Relaxed structures: Fm-3m CaO(100) on P212121 BaSiO3(001)

7 cells of CaO(100) on 3 of BaSiO3(001), with [013] along [110]; the film is strained by −0.1% and −4.9% in the plane and +1.5% along its normal. The learned potential PET-MAD placed the film on the substrate, for up to three pairs of terminations. DFT then relaxed up to 6 Å on each side of the interface, with the rest of the substrate held and the rest of the film rigid, and the same atoms of each slab alone.

The interface (18 Ba, 56 Ca, 110 O and 18 Si atoms), relaxed in r2SCAN+rVV10:
202
Lattice="4.5694 5.5765 0 -9.1388 5.5765 0 0 0 50.4" pbc="T T F"
O -1.097 2.272 7.232
O -5.666 7.848 7.232
O -1.096 7.848 7.232
Ba -3.311 3.793 7.523
Ba 1.258 3.793 7.523
Ba -3.311 9.37 7.523
O -5.672 5.154 8.019
O -1.102 5.154 8.019
O 3.467 5.154 8.019
Si -0.798 1.128 8.289
Si -5.368 6.704 8.289
Si -0.798 6.704 8.289
O 0.84 1.173 8.669
O -3.729 6.749 8.669
O 0.84 6.75 8.669
O -1.443 1.515 9.799
O -6.013 7.092 9.799
O -1.443 7.092 9.799
Si -7.636 7.233 10.117
Si -3.067 7.233 10.117
Si 1.502 7.233 10.117
O -3.364 3.227 10.306
O 1.205 3.227 10.306
O -3.364 8.803 10.306
Ba -5.594 4.535 10.973
Ba -1.025 4.535 10.973
Ba 3.545 4.535 10.973
O -7.98 6.241 11.322
O -3.41 6.241 11.322
O 1.159 6.241 11.322
O -1.158 3.43 13.356
O -5.727 9.006 13.356
O -1.158 9.006 13.356
Ba 1.054 1.756 13.679
Ba -3.515 7.333 13.679
Ba 1.054 7.333 13.679
O -5.74 6.024 14.267
O -1.171 6.024 14.267
O 3.398 6.024 14.267
Si -6.04 4.471 14.53
Si -1.471 4.471 14.53
Si 3.098 4.471 14.53
O -3.093 4.358 14.899
O 1.476 4.358 14.899
O -3.093 9.934 14.899
O -5.378 4.007 15.988
O -0.809 4.007 15.988
O -5.378 9.584 15.988
Si -3.756 3.893 16.357
Si 0.814 3.893 16.357
Si -3.756 9.47 16.357
O -3.456 2.341 16.62
O 1.114 2.341 16.62
O -3.456 7.917 16.62
Ba -1.231 1.032 17.208
Ba -5.8 6.609 17.208
Ba -1.231 6.609 17.208
O -8.012 4.935 17.531
O -3.443 4.935 17.531
O 1.127 4.935 17.531
O -1.086 7.739 19.548
O -1.118 2.079 19.598
O -5.713 7.624 19.627
Ba 1.226 3.716 19.841
Ba -3.292 3.78 19.845
Ba -3.3 9.393 19.942
O -1.088 5.164 20.445
O 3.402 5.05 20.503
O -5.568 5.046 20.565
Si -0.784 6.712 20.74
Si -0.83 1.018 20.762
Si -5.347 6.617 20.815
O 0.806 1.039 21.092
O 0.822 6.875 21.143
O -3.742 6.836 21.172
O -1.485 1.502 22.217
O -1.429 7.191 22.19
O -6.063 6.987 22.281
O 1.211 3.216 22.517
Si -7.707 7.205 22.535
Si -3.033 7.241 22.639
Si 1.468 7.082 22.672
O -3.348 8.785 22.929
O -3.366 2.979 23.246
Ba -1.038 4.35 23.256
Ba 3.458 4.442 23.354
Ba -5.465 4.462 23.448
O 1.165 5.874 23.66
O -3.267 6.081 23.707
O -8.2 6.365 23.779
Ca 0.298 1.713 25.924
O -1.109 3.809 25.858
Ca -3.112 2.555 25.951
O 2.213 3.047 26.135
O -4.486 4.554 26.09
Ca 0.893 5.05 26.092
Ca -2.538 5.852 26.053
O 2.902 6.146 26.208
Ca -5.708 6.613 26.278
O -0.518 6.981 26.251
O -7.574 5.32 26.405
O -3.776 7.785 26.407
Ca -1.829 8.915 26.421
Ca -4.959 9.761 26.466
O -3.068 2.602 28.529
Ca -1.115 3.78 28.504
O 0.845 4.981 28.548
O 0.192 1.82 28.604
Ca 2.112 3.008 28.612
Ca -4.359 4.56 28.597
O -2.426 5.748 28.581
Ca 2.804 6.222 28.579
O -5.686 6.58 28.631
Ca -0.449 6.941 28.589
Ca -7.642 5.414 28.689
Ca -3.723 7.733 28.702
O -1.757 8.95 28.683
O -5.041 9.766 28.694
Ca 0.19 1.794 31.039
Ca -3.074 2.591 31.039
O 2.148 2.989 31.039
O -1.116 3.786 31.039
O -4.38 4.582 31.039
Ca 0.843 4.981 31.039
O -7.643 5.379 31.039
Ca -2.421 5.777 31.039
O 2.801 6.176 31.039
Ca -5.685 6.574 31.039
O -0.463 6.972 31.039
O -3.727 7.769 31.039
Ca -1.768 8.964 31.039
Ca -5.032 9.761 31.039
O 0.19 1.794 33.471
O -3.074 2.591 33.471
Ca 2.148 2.989 33.471
Ca -1.116 3.786 33.471
Ca -4.38 4.582 33.471
O 0.843 4.981 33.471
Ca -7.643 5.379 33.471
O -2.421 5.777 33.471
Ca 2.801 6.176 33.471
O -5.685 6.574 33.471
Ca -0.463 6.972 33.471
Ca -3.727 7.769 33.471
O -1.768 8.964 33.471
O -5.032 9.761 33.471
Ca 0.19 1.794 35.903
Ca -3.074 2.591 35.903
O 2.148 2.989 35.903
O -1.116 3.786 35.903
O -4.38 4.582 35.903
Ca 0.843 4.981 35.903
O -7.643 5.379 35.903
Ca -2.421 5.777 35.903
O 2.801 6.176 35.903
Ca -5.685 6.574 35.903
O -0.463 6.972 35.903
O -3.727 7.769 35.903
Ca -1.768 8.964 35.903
Ca -5.032 9.761 35.903
O 0.19 1.794 38.335
O -3.074 2.591 38.335
Ca 2.148 2.989 38.335
Ca -1.116 3.786 38.335
Ca -4.38 4.582 38.335
O 0.843 4.981 38.335
Ca -7.643 5.379 38.335
O -2.421 5.777 38.335
Ca 2.801 6.176 38.335
O -5.685 6.574 38.335
Ca -0.463 6.972 38.335
Ca -3.727 7.769 38.335
O -1.768 8.964 38.335
O -5.032 9.761 38.335
O 2.148 2.99 40.743
O -1.116 3.787 40.743
O -4.379 4.584 40.743
O -7.643 5.38 40.743
O 2.801 6.177 40.743
O -0.463 6.974 40.743
O -3.727 7.77 40.743
Ca 0.192 1.796 40.757
Ca -3.072 2.592 40.757
Ca 0.845 4.982 40.757
Ca -2.419 5.779 40.757
Ca -5.683 6.575 40.757
Ca -1.766 8.965 40.757
Ca -5.03 9.762 40.757
O 0.19 1.792 43.123
O -3.074 2.589 43.123
O 0.843 4.979 43.123
O -2.421 5.775 43.123
O -5.685 6.572 43.123
O -1.768 8.962 43.123
O -5.032 9.759 43.123
Ca 2.149 2.988 43.166
Ca -1.115 3.785 43.166
Ca -4.379 4.581 43.166
Ca -7.643 5.378 43.166
Ca 2.801 6.175 43.166
Ca -0.462 6.971 43.166
Ca -3.726 7.768 43.166

The strained slab of Fm-3m CaO(100) alone (56 Ca and 56 O atoms), relaxed in r2SCAN+rVV10:
112
Lattice="4.5694 5.5765 0 -9.1388 5.5765 0 0 0 30.24" pbc="T T F"
Ca 0.179 1.79 6.657
Ca -3.085 2.586 6.657
O 2.137 2.984 6.683
O -1.127 3.781 6.683
O -4.391 4.578 6.682
Ca 0.832 4.976 6.657
O -7.654 5.374 6.683
Ca -2.432 5.773 6.657
O 2.79 6.171 6.683
Ca -5.696 6.569 6.657
O -0.474 6.968 6.683
O -3.738 7.764 6.683
Ca -1.779 8.959 6.657
Ca -5.043 9.756 6.657
O 0.179 1.79 9.043
O -3.085 2.586 9.043
O 0.832 4.976 9.043
O -2.432 5.773 9.043
O -5.696 6.569 9.043
O -1.78 8.959 9.043
O -5.043 9.756 9.043
Ca 2.137 2.985 9.054
Ca -1.127 3.781 9.054
Ca -4.391 4.578 9.054
Ca -7.655 5.374 9.053
Ca 2.79 6.171 9.054
Ca -0.474 6.968 9.054
Ca -3.738 7.764 9.054
Ca 0.179 1.79 11.47
Ca -3.085 2.587 11.47
O 2.137 2.985 11.47
O -1.127 3.781 11.47
O -4.391 4.578 11.47
Ca 0.832 4.976 11.47
O -7.654 5.375 11.47
Ca -2.432 5.773 11.47
O 2.79 6.171 11.47
Ca -5.696 6.57 11.47
O -0.474 6.968 11.47
O -3.738 7.765 11.47
Ca -1.779 8.96 11.47
Ca -5.043 9.756 11.47
O 0.179 1.79 13.902
O -3.085 2.587 13.902
Ca 2.137 2.985 13.902
Ca -1.127 3.781 13.902
Ca -4.391 4.578 13.902
O 0.832 4.976 13.902
Ca -7.654 5.375 13.902
O -2.432 5.773 13.902
Ca 2.79 6.171 13.902
O -5.696 6.57 13.902
Ca -0.474 6.968 13.902
Ca -3.738 7.765 13.902
O -1.779 8.96 13.902
O -5.043 9.756 13.902
Ca 0.179 1.79 16.334
Ca -3.085 2.587 16.334
O 2.137 2.985 16.334
O -1.127 3.781 16.334
O -4.391 4.578 16.334
Ca 0.832 4.976 16.334
O -7.654 5.375 16.334
Ca -2.432 5.773 16.334
O 2.79 6.171 16.334
Ca -5.696 6.57 16.334
O -0.474 6.968 16.334
O -3.738 7.765 16.334
Ca -1.779 8.96 16.334
Ca -5.043 9.756 16.334
O 0.179 1.79 18.766
O -3.085 2.587 18.766
Ca 2.137 2.985 18.766
Ca -1.127 3.781 18.766
Ca -4.391 4.578 18.766
O 0.832 4.976 18.766
Ca -7.654 5.375 18.766
O -2.432 5.773 18.766
Ca 2.79 6.171 18.766
O -5.696 6.57 18.766
Ca -0.474 6.968 18.766
Ca -3.738 7.765 18.766
O -1.779 8.96 18.766
O -5.043 9.756 18.766
Ca 0.181 1.791 21.187
Ca -3.083 2.588 21.187
O 2.137 2.986 21.174
O -1.127 3.783 21.174
O -4.39 4.579 21.174
Ca 0.834 4.978 21.187
O -7.654 5.376 21.174
Ca -2.43 5.775 21.187
O 2.79 6.173 21.174
Ca -5.694 6.571 21.187
O -0.474 6.969 21.174
O -3.738 7.766 21.174
Ca -1.777 8.961 21.187
Ca -5.041 9.758 21.187
O 0.179 1.788 23.553
O -3.085 2.585 23.553
Ca 2.138 2.984 23.597
Ca -1.126 3.78 23.597
Ca -4.39 4.577 23.597
O 0.832 4.974 23.553
Ca -7.654 5.374 23.597
O -2.432 5.771 23.553
Ca 2.791 6.17 23.597
O -5.696 6.568 23.553
Ca -0.473 6.967 23.597
Ca -3.737 7.764 23.597
O -1.779 8.958 23.553
O -5.043 9.754 23.553
